Relaxed structures: amorphous Zn42Mg30Al18Sn10 oxide

A learned potential made each cell by melting and quenching, and DFT then relaxed it at 0 K.

A cell of the glass, with its volume free (Al8Mg14O55Sn5Zn19), relaxed in r2SCAN+rVV10:
101
Lattice="10.6056 0 0 0 10.6056 0 0 0 10.6056" pbc="T T T"
O 7.317 1.019 0.226
O 5.442 3.502 0.317
Zn 9.163 9.541 0.448
Al 2.63 3.52 0.472
Zn 4.486 7.989 0.614
Al 1.469 8.259 0.585
O 0.907 3.949 0.667
Mg 7.175 7.291 0.666
Sn 1.219 0.771 0.79
Zn 9.017 1.976 1.017
Al 5.162 5.09 0.962
Sn 9.851 5.08 1.028
O 3.39 4.945 1.245
O 0.99 6.67 1.241
O 2.789 1.973 1.265
Zn 6.611 2.483 1.384
Zn 6.727 10.27 1.493
O 1.761 9.661 1.608
O 8.406 6.257 1.651
O 5.992 8.487 1.736
Al 2.401 6.11 2.159
O 3.432 7.523 2.302
O 8.626 9.588 2.347
O 10.602 1.18 2.385
O 8.148 2.959 2.544
O 5.826 5.485 2.552
Zn 4.057 1.735 2.701
O 5.997 1.127 2.764
O 9.953 4.742 3.096
Mg 7.808 5.058 3.255
Mg 5.095 7.26 3.34
Mg 2.57 9.092 3.412
Mg 10.038 2.776 3.519
O 1.775 5.71 3.722
O 0.529 8.379 3.696
O 3.519 0.207 3.798
Mg 7.747 8.421 3.782
Sn 10.023 10.248 3.774
Sn 10.47 6.508 3.973
O 3.896 3.115 4.084
Mg 7.281 2.073 4.171
Zn 5.227 4.466 4.241
Zn 5.348 10.588 4.342
O 8.44 6.663 4.392
O 5.915 8.729 4.464
Zn 2.271 4.075 4.581
O 9.11 1.386 4.697
O 0.964 2.702 4.697
O 7.02 3.924 4.809
Mg 2.422 1.295 4.986
O 5.048 6.268 5.14
O 8.81 9.325 5.121
O 0.936 10.514 5.087
O 3.092 8.294 5.168
O 6.471 0.982 5.656
Mg 1.257 8.626 5.834
O 0.081 6.712 5.959
Zn 0.157 1.634 6.068
Sn 4.859 8.171 6.13
Mg 8.402 0.255 6.238
Mg 8.619 7.099 6.39
O 2.562 4.415 6.499
Zn 4.034 5.531 6.602
Zn 7.068 4.118 6.681
O 2.341 1.639 6.944
Zn 0.881 5.24 6.87
O 4.622 9.938 7.066
Al 5.81 0.598 7.243
O 6.667 7.799 7.297
O 9.906 0.864 7.606
Mg 3.568 3.101 7.663
O 5.324 4.442 7.722
O 8.083 5.499 7.705
O 9.283 8.489 7.741
O 1.857 9.112 7.692
O 4.106 7.14 7.751
O 7.308 10.534 7.938
Mg 3.067 0.157 7.996
O 10.575 3.825 8.051
O 4.868 1.681 8.218
O 7.754 2.946 8.263
Al 7.663 8.853 8.344
Zn 1.076 2.229 8.419
Zn 6.084 6.189 8.433
O 1.434 6.453 8.447
Al 2.617 7.719 8.474
Zn 0.269 10.022 8.537
Al 8.941 4.289 8.807
Zn 10.238 7.324 8.886
Zn 8.424 1.251 9.065
Zn 5.965 3.019 9.132
O 2.617 3.576 9.332
Mg 1.082 4.838 9.432
O 1.787 0.688 9.472
O 9.833 5.694 9.713
O 7.736 8.641 10.057
O 2.928 8.151 10.157
O 0.143 8.75 10.164
O 5.634 6.362 10.418
O 9.953 0.703 10.461
O 8.824 3.642 10.556

A cell of the glass, with its volume free (Al8Mg13O52Sn4Zn19), relaxed in r2SCAN+rVV10:
96
Lattice="10.4657 0 0 0 10.4657 0 0 0 10.4657" pbc="T T T"
Zn 2.906 1.201 0.062
O 7.4 3.32 0.065
Mg 0.902 5.98 0.213
O 1.387 7.94 0.223
O 4.974 1.225 0.495
Zn 8.778 9.194 0.573
O 1.763 4.335 0.846
O 4.342 7.504 0.848
Al 0.654 2.967 0.875
Zn 6.251 7.817 0.861
Al 8.571 6.208 1.2
O 4.567 4.388 1.261
O 1.831 1.796 1.474
Mg 7.95 3.204 1.916
O 10.307 6.43 1.904
O 7.946 7.846 1.863
Zn 3.786 9.129 1.906
O 9.805 2.642 1.996
O 10.009 9.619 1.952
Mg 4.26 6.025 2.186
Sn 1.016 8.14 2.274
Mg 5.33 1.208 2.379
Mg 2.988 3.445 2.498
O 7.91 5.083 2.459
Mg 0.601 0.668 2.621
O 2.139 9.753 2.773
O 2.438 6.685 2.853
O 4.982 9.946 3.122
O 6.799 2.268 3.2
O 4.028 2.044 3.528
O 5.192 7.094 3.539
Zn 8.89 8.415 3.483
Zn 0.705 5.638 3.613
O 1.455 3.757 3.758
Zn 6.191 8.622 3.838
Zn 10.171 3.001 3.934
O 4.052 4.737 3.893
O 0.138 7.762 4.087
Al 7.991 5.404 4.185
Zn 7.836 1.019 4.301
O 9.834 1.115 4.352
Mg 3.333 10.334 4.446
O 7.684 9.602 4.486
Sn 5.276 3.217 4.578
O 9.513 4.663 4.745
Sn 3.573 6.613 4.695
O 7.857 6.989 4.909
O 6.76 4.509 5.201
O 2.915 8.438 5.243
Zn 2.306 3.713 5.469
O 1.814 0.649 5.56
O 1.847 5.907 5.591
Mg 1.046 7.937 5.786
Al 0.094 0.515 5.898
O 6.661 1.846 5.896
O 4.017 3.17 6.135
Mg 8.298 8.595 6.159
O 4.485 10.348 6.215
Zn 6.427 6.291 6.28
O 4.581 6.623 6.454
O 10.183 9.325 6.453
Zn 7.721 3.249 6.574
Mg 10.178 5.034 6.562
Al 5.985 0.496 6.865
Mg 4.125 8.487 6.861
Zn 2.697 0.207 7.201
O 10.142 1.627 7.16
O 1.271 3.912 7.249
O 7.203 9.827 7.303
Zn 2.009 5.779 7.542
O 0.131 6.742 7.51
O 8.641 4.398 7.647
O 7.429 7.264 7.605
Zn 4.03 2.663 7.909
O 2.264 8.809 7.976
Al 0.83 2.447 8.141
Mg 0.195 8.593 8.303
O 5.385 1.054 8.446
O 2.423 1.644 8.584
Zn 8.787 6.419 8.675
O 5.014 8.682 8.68
Al 7.145 8.691 8.664
O 4.889 3.872 9.092
O 2.677 6.068 9.27
O 8.938 8.578 9.252
Zn 8.934 3.746 9.454
O 0.094 2.719 9.705
Sn 3.177 8 9.659
Zn 6.015 2.334 9.781
Al 5.158 10.256 9.783
Zn 3.373 4.454 10.191
O 9.528 5.491 10.211
O 6.732 9.526 10.285
O 7.133 6.336 10.45
O 3.507 9.836 10.437
Mg 6.035 4.795 10.461

A cell of the glass, with its volume free (Al8Mg14O55Sn5Zn19), relaxed in r2SCAN+rVV10:
101
Lattice="10.5758 0 0 0 10.5758 0 0 0 10.5758" pbc="T T T"
O 2.639 2.816 0.23
O 10.453 1.55 0.256
O 3.526 8.262 0.376
Al 2.571 9.744 0.382
Mg 9.997 10.279 0.55
O 2.157 5.602 0.585
Zn 4.42 1.898 0.723
O 9.627 7.082 0.814
Mg 5.198 9.151 1.086
O 3.797 0.137 1.219
O 10.357 4.195 1.171
O 1.06 9.456 1.293
Al 5.695 5.821 1.431
O 6.636 7.421 1.352
Mg 1.725 3.904 1.635
O 7.348 4.937 1.585
Mg 2.692 7.086 1.75
O 6.06 1.572 1.857
O 8.595 9.442 1.917
Zn 10.16 2.355 2.001
Zn 9.17 5.52 2.024
O 5.005 4.146 2.149
Mg 10.394 8.223 2.432
Sn 6.83 3.257 2.504
O 4.356 6.481 2.592
O 1.283 1.965 2.784
Zn 1.592 0.094 2.853
Zn 7.444 0.427 2.879
O 8.562 2.192 2.921
O 5.888 9.448 2.907
Zn 4.463 0.238 3.21
O 1.329 7.057 3.22
Sn 7.403 8.103 3.213
O 2.478 4.361 3.367
O 9.07 7.016 3.44
O 3.056 9.327 3.395
Al 4.129 4.929 3.503
O 0.305 9.609 3.986
Zn 4.696 7.959 4.13
O 3.979 1.676 4.32
Zn 2.263 2.631 4.326
O 6.342 6.836 4.32
O 7.008 3.721 4.45
Zn 1.226 5.39 4.429
O 9.919 4.811 4.483
O 6.769 0.951 4.708
Mg 8.877 3.141 4.709
Sn 1.795 8.423 4.705
O 7.993 9.111 4.897
O 4.632 4.6 5.141
Al 9.377 6.386 5.094
Mg 5.586 2.458 5.204
O 3.304 7.331 5.456
Mg 6.478 5.266 5.558
Zn 9.751 9.456 5.567
Al 6.67 10.073 5.627
O 5.13 9.255 5.656
O 0.068 7.506 5.807
Zn 3.384 0.828 6.065
O 1.875 2.184 6.164
O 1.814 5.253 6.259
O 2.51 9.697 6.251
O 9.146 2.463 6.433
O 8.132 6.231 6.36
Mg 3.741 5.63 6.572
Al 3.935 8.526 6.841
Zn 0.174 1.617 6.898
O 4.994 1.588 6.941
Mg 6.86 7.674 7.25
O 10.438 10.28 7.168
Mg 1.112 6.702 7.324
O 7.145 9.678 7.318
Mg 1.734 3.742 7.403
O 4.997 7.012 7.432
O 6.219 4.038 7.483
Zn 7.873 2.869 7.767
Al 4.879 2.983 8.027
Zn 1.556 9.596 8.018
Zn 8.964 5.749 8.119
O 2.494 7.818 8.084
O 3.539 4.128 8.159
Zn 8.821 10.428 8.222
O 4.418 9.517 8.352
O 0.199 5.666 8.633
Sn 5.909 0.214 8.706
O 0.708 2.674 8.661
O 7.641 1.247 8.793
O 7.554 6.949 8.987
O 8.306 4.2 9.177
Zn 6.558 5.167 9.182
Mg 4.187 7.568 9.239
O 5.073 1.991 9.484
O 1.968 0.128 9.589
O 9.391 9.264 9.636
Zn 9.828 3.376 9.916
Al 1.448 1.771 9.969
Mg 3.405 4.571 10.077
O 6.452 9.493 10.222
O 5.059 5.697 10.312
Zn 0.425 6.047 10.47
Sn 8.019 8.159 10.536

A cell of the glass, with its volume free (Al8Mg13O52Sn4Zn19), relaxed in r2SCAN+rVV10:
96
Lattice="10.4289 0 0 0 10.4289 0 0 0 10.4289" pbc="T T T"
Zn 8.191 8.351 0.052
O 7.276 10.167 0.076
O 7.8 4.406 0.186
O 4.644 0.721 0.298
O 2.064 4.035 0.352
Zn 3.434 7.872 0.667
Mg 0.273 10.297 0.707
Zn 8.245 1.559 0.949
O 5.297 8.228 0.861
Mg 3.848 5.037 1.02
Al 5.776 9.898 0.988
O 1.897 1.343 1.069
Mg 5.023 2.32 1.403
Mg 0.977 6.992 1.51
Al 2.145 2.964 1.826
O 10.183 5.553 1.842
O 0.2 8.695 1.896
Zn 7.239 4.156 2.041
O 2.819 6.587 1.959
O 7.849 7.929 1.972
O 6.845 2.245 2.051
O 9.437 0.616 2.253
Zn 5.992 7.06 2.255
O 3.717 3.431 2.38
O 5.54 5.159 2.392
Zn 8.664 6.342 2.743
O 5.625 10.332 2.701
O 0.998 2.908 3.13
Sn 9.163 9.229 3.121
Zn 10.419 4.456 3.453
O 8.445 4.573 3.507
Zn 0.334 1.257 3.581
Mg 3.195 7.094 3.747
Mg 6.621 1.291 3.835
O 3.065 9.251 3.782
Al 4.698 4.153 3.851
O 5.184 7.667 3.941
Al 4.81 9.384 3.909
O 9.243 7.469 4.262
O 4.94 2.415 4.422
O 7.837 9.932 4.496
O 0.103 10.068 4.574
O 3.605 5.349 4.657
O 6.044 4.632 5.134
O 1.686 7.43 5.072
O 7.542 2.22 5.348
Zn 7.995 4.14 5.268
O 0.458 5.149 5.294
Sn 1.839 9.433 5.35
Zn 5.367 6.379 5.442
Al 0.051 6.871 5.361
O 5.054 10.044 5.525
Zn 3.992 1.374 5.735
O 2.17 0.91 5.849
Mg 8.218 8.483 5.81
Zn 8.491 0.738 6.014
Mg 2.443 5.65 6.174
Zn 5.966 3.055 6.289
O 6.819 7.315 6.472
O 9.663 7.627 6.722
O 4.198 7.338 7.038
Sn 5.692 8.896 7.032
O 8.594 4.433 7.078
Zn 0.046 4.756 7.162
O 7.488 9.862 7.345
O 9.726 1.243 7.416
O 4.851 2.016 7.417
O 1.536 9.164 7.437
Zn 1.164 0.77 7.553
O 1.286 6.324 7.684
Zn 7.651 6.047 7.805
O 2.934 4.534 7.899
O 6.152 4.895 8.241
Zn 8.988 2.863 8.337
Mg 4.479 5.768 8.263
Sn 0.069 7.783 8.525
Mg 3.11 8.414 8.456
O 4.716 9.638 8.542
Zn 3.71 2.965 8.662
Zn 5.729 0.895 8.806
Mg 8.585 0.3 8.894
O 2.335 1.515 8.951
O 7.201 2.2 9.007
O 0.174 4.145 8.995
Al 1.863 5.358 9.261
O 8.662 6.878 9.252
Al 6.537 3.791 9.551
O 9.81 9.321 9.573
O 3.406 6.368 9.729
Mg 0.924 2.582 9.919
O 9.711 1.566 10.127
O 0.755 6.608 10.061
O 2.402 9.273 10.195
Al 2.94 0.497 10.297
O 4.917 3.553 10.254
Mg 9.525 5.345 10.365

A cell of the glass, with its volume free (Al8Mg14O55Sn5Zn19), relaxed in r2SCAN+rVV10:
101
Lattice="10.537 0 0 0 10.537 0 0 0 10.537" pbc="T T T"
O 6.984 5.261 0.327
O 9.551 4.003 0.356
Sn 1.167 7.906 0.389
Al 8.751 9.827 0.54
O 5.373 7.407 0.61
Al 0.519 4.889 0.66
O 2.368 1.052 0.836
O 4.603 2.755 0.832
Al 7.129 6.974 0.767
O 9.769 1.427 1.054
Mg 2.992 3.737 1.059
O 10.294 9.12 1.18
O 2.854 8.605 1.364
O 3.768 5.548 1.491
O 7.108 2.495 1.617
Mg 7.842 4.441 1.933
O 0.869 6.307 1.862
Zn 0.928 1.627 2.025
Al 5.484 1.968 2.127
O 1.314 3.609 2.082
O 8.229 6.663 2.146
O 8.063 10.231 2.109
Mg 3.193 10.366 2.126
Mg 4.231 7.461 2.336
O 5.118 0.264 2.477
Sn 8.612 1.667 2.75
Zn 4.614 4.652 3.15
Mg 9.803 9.506 3.104
O 9.117 3.578 3.213
Mg 9.852 6.597 3.236
Mg 6.624 9.68 3.315
O 6.469 4.821 3.442
O 10.358 0.827 3.482
O 5.751 7.877 3.526
Zn 1.888 6.579 3.574
O 4.833 2.651 3.65
Al 1.423 3.947 3.788
Zn 7.127 6.607 3.817
O 2.663 0.136 3.935
O 0.347 8.114 4.045
O 2.952 4.832 4.106
O 3.249 7.76 4.154
O 7.296 1.436 4.304
Mg 4.454 0.772 4.425
O 0.424 5.276 4.421
O 8.435 9.287 4.548
Mg 6.508 3.315 4.748
Zn 1.856 9.182 4.791
Zn 9.23 4.452 4.917
O 1.502 2.767 5.044
O 8.606 6.481 5.063
O 5.777 9.894 5.219
Zn 0.555 1.143 5.257
Sn 4.784 8.149 5.432
Zn 3.386 3.247 5.531
Mg 9.687 8.07 5.723
Sn 7.763 0.096 5.837
O 7.851 3.974 6.077
O 4.05 1.431 6.219
Zn 1.23 5.379 6.232
O 5.255 3.687 6.294
O 9.388 1.266 6.383
O 5.563 6.604 6.399
O 1.077 10.166 6.449
Mg 7.378 5.813 6.525
O 3.458 8.821 6.794
O 0.669 7.142 6.882
Zn 2.881 0.194 7.055
O 2.647 4.408 7.148
O 6.769 1.127 7.188
Al 5.328 2.157 7.186
O 8.728 9.22 7.199
Zn 8.675 2.809 7.346
Zn 4.532 5.17 7.389
O 10.463 4.238 7.512
Zn 10.149 0.022 7.796
Mg 2.044 8.1 7.933
Zn 10.247 6.136 8.215
O 8.271 6.296 8.195
Sn 1.45 3.238 8.387
O 2.522 1.53 8.552
Zn 8.137 8.181 8.619
O 5.274 2.296 8.886
O 10.528 1.815 8.995
O 7.911 3.064 9.137
Zn 6.553 0.647 9.152
O 4.817 5.084 9.247
O 1.046 9.222 9.268
Zn 8.408 4.928 9.568
O 2.982 7.278 9.635
O 4.904 10.347 9.688
O 8.373 0.433 9.757
Zn 1.281 0.498 9.882
Mg 3.923 1.454 9.993
O 0.175 6.361 10.045
Al 9.147 2.208 10.134
Mg 5.968 3.669 10.052
O 1.794 4.142 10.123
Zn 4.178 8.8 10.243
Al 4.213 6.178 10.407
O 7.887 8.344 10.456

A cell of the glass, with its volume free (Al8Mg13O52Sn4Zn19), relaxed in r2SCAN+rVV10:
96
Lattice="10.3972 0 0 0 10.3972 0 0 0 10.3972" pbc="T T T"
Zn 8.806 3.464 0.017
Zn 2.822 2.318 0.241
Mg 1.107 5.268 0.167
Zn 3.849 5.257 0.154
O 8.542 1.579 0.307
Zn 8.634 7.061 0.442
Mg 5.531 7.964 0.437
O 5.492 6.065 0.631
O 2.565 6.799 0.61
O 6.478 0.344 0.981
O 2.572 4.09 0.967
Mg 2.487 10.207 1.247
O 1.16 1.286 1.425
O 6.128 3.229 1.433
O 10.207 3.939 1.358
Zn 6.809 5.027 1.543
O 4.175 8.921 1.482
O 3.826 1.24 1.793
Zn 7.464 1.885 2.044
Al 3.075 7.621 2.125
O 8.174 6.28 2.367
Sn 5.25 10.348 2.529
O 1.762 8.873 2.555
Mg 9.838 5.286 2.745
Sn 0.209 2.353 2.771
Zn 4.665 2.857 2.769
Zn 2.203 4.814 2.81
O 1.059 6.381 2.886
O 6.48 8.729 3.151
O 8.795 1.927 3.415
O 4.003 6.938 3.484
Al 7.821 7.598 3.475
O 6.003 1.499 3.621
Al 0.757 7.896 3.711
O 3.446 3.843 3.825
O 0.445 3.995 3.936
O 9.427 8.052 4.053
Zn 2.232 10.163 4.084
O 4.144 9.887 4.231
O 1.217 1.35 4.31
Sn 5.255 8.149 4.809
Mg 7.387 2.15 4.91
Mg 3.886 5.467 5.034
O 7.087 6.954 4.952
O 1.583 8.51 5.123
Mg 2.141 3.22 5.286
Zn 9.855 4.282 5.646
O 8.009 3.872 5.745
Mg 4.636 0.596 5.892
Mg 10.376 1.105 5.859
O 2.193 5.135 5.922
O 5.215 4.351 5.991
Zn 8.807 7.505 6.019
O 4.429 7.037 6.141
O 6.049 9.519 6.076
Zn 6.797 5.377 6.153
O 8.532 1.142 6.35
O 3.347 2.172 6.507
O 0.569 2.862 6.524
O 6.124 1.703 6.606
O 10.006 6.081 6.667
Al 2.015 8.91 6.754
Al 7.22 0.112 6.957
O 3.413 9.908 7.057
O 0.8 10.187 7.097
Al 1.333 5.915 7.172
O 8.317 8.914 7.198
Mg 7.854 2.763 7.448
Sn 4.79 3.166 7.532
O 2.015 7.454 7.783
Zn 2.355 1.073 7.869
O 7.271 6.309 7.851
Mg 4.012 6.83 7.965
Al 0.573 3.323 8.2
Zn 9.801 9.536 8.17
Mg 6.826 8.197 8.333
O 9.278 3.612 8.506
Zn 9.072 5.69 8.52
O 1.298 4.857 8.599
O 4.307 4.964 8.636
O 6.993 0.198 8.741
O 6.444 3.28 8.748
O 4.968 8.186 8.981
Zn 4.028 9.848 8.977
O 4.145 1.662 9.204
O 1.29 2.071 9.179
Zn 6.3 5.224 9.233
Zn 1.405 8.008 9.813
O 2.206 9.747 9.784
O 10.288 6.764 9.926
O 9.587 9.72 10.006
Mg 5.971 1.857 10.053
Zn 0.084 0.977 10.252
O 8.009 5.215 10.306
Al 7.843 10.186 10.265
O 7.381 8.402 10.359
